Relaxed structures: P21/m Bi2In4S9(101) on Cmcm Ta3N5(001)

1 cell of Bi2In4S9(101) on 4 of Ta3N5(001), with [010] along [100]; the film is strained by +0.6% and −1.3% in the plane and +0.7% along its normal. The learned potential PET-MAD placed the film on the substrate, for up to three pairs of terminations. DFT then relaxed up to 6 Å on each side of the interface, with the rest of the substrate held and the rest of the film rigid, and the same atoms of each slab alone.

The strained slab of P21/m Bi2In4S9(101) alone (12 Bi, 24 In and 54 S atoms), relaxed in r2SCAN+rVV10:
90
Lattice="3.874 0 0 0 20.4808 0 0 0 40.96" pbc="T T F"
Bi 0.022 3.655 6.786
S 1.958 5.032 7.806
S 1.941 15.835 8.338
S 1.941 8.94 8.404
S 0.025 1.84 8.494
S 0.002 12.166 8.581
In 0.004 14.549 9.159
Bi 0.004 7.636 9.727
In 1.939 11.098 9.865
S 0.004 18.756 9.998
In 1.953 2.856 10.098
In 1.941 17.214 10.667
S 0.013 4.276 10.892
S 0.005 9.646 11.295
S 0.004 15.467 11.472
S 1.944 1.047 11.796
S 1.944 6.835 11.876
S 1.941 12.226 12.129
In 0.005 19.755 12.339
In 0.004 13.503 13.146
S 1.942 18.237 13.103
In 0.01 5.347 13.221
Bi 1.943 8.902 13.436
In 1.942 1.864 14.231
S 1.945 4.285 14.519
S 1.943 14.804 14.536
S 0.006 7.514 14.69
S 0.004 0.453 14.806
S 0.006 11.862 15.228
Bi 0.004 17.023 15.478
Bi 1.942 13.112 16.574
S 1.94 18.275 16.823
S 1.943 9.197 17.244
S 1.942 2.143 17.352
S 0.004 5.371 17.528
S 0.003 15.33 17.515
In 0.006 7.789 17.826
Bi 0.005 0.763 18.617
In 1.94 4.305 18.825
S 0.009 11.902 18.939
In 1.94 16.631 18.898
In 1.943 10.303 19.704
S 0.004 17.944 19.868
S 0.004 2.818 20.187
S 0.003 8.595 20.276
S 1.944 14.764 20.69
S 1.944 0.067 20.777
S 1.941 5.412 21.088
In 0.005 13.054 21.251
S 1.942 11.455 22.016
In 0.004 6.72 22.059
In 0.01 19.045 22.133
Bi 1.943 2.119 22.348
In 1.942 15.563 23.143
S 1.943 8.022 23.448
S 1.945 17.983 23.431
S 0.006 0.731 23.602
S 0.004 14.152 23.718
S 0.006 5.08 24.14
Bi 0.004 10.241 24.39
Bi 1.942 6.33 25.486
S 1.94 11.493 25.736
S 1.943 2.415 26.156
S 1.942 15.842 26.264
S 0.003 8.548 26.427
S 0.004 19.07 26.44
In 0.006 1.006 26.738
Bi 0.005 14.462 27.53
In 1.94 18.003 27.737
In 1.94 9.849 27.81
S 0.009 5.12 27.851
In 1.944 3.596 28.622
S 0.004 11.143 28.816
S 0.004 16.527 29.082
S 0.005 1.826 29.167
S 1.943 7.888 29.48
S 1.943 13.721 29.653
S 1.945 19.086 30.044
In 0.005 6.148 30.288
In 0.009 0.008 30.872
S 1.941 4.612 30.95
In 0.004 12.272 31.084
Bi 1.943 15.741 31.227
In 1.942 8.818 31.796
S 1.94 11.201 32.367
S 1.95 1.01 32.487
S 0.005 14.439 32.543
S 0.005 7.524 32.602
S 0.014 18.306 33.1
Bi 1.95 19.634 34.165
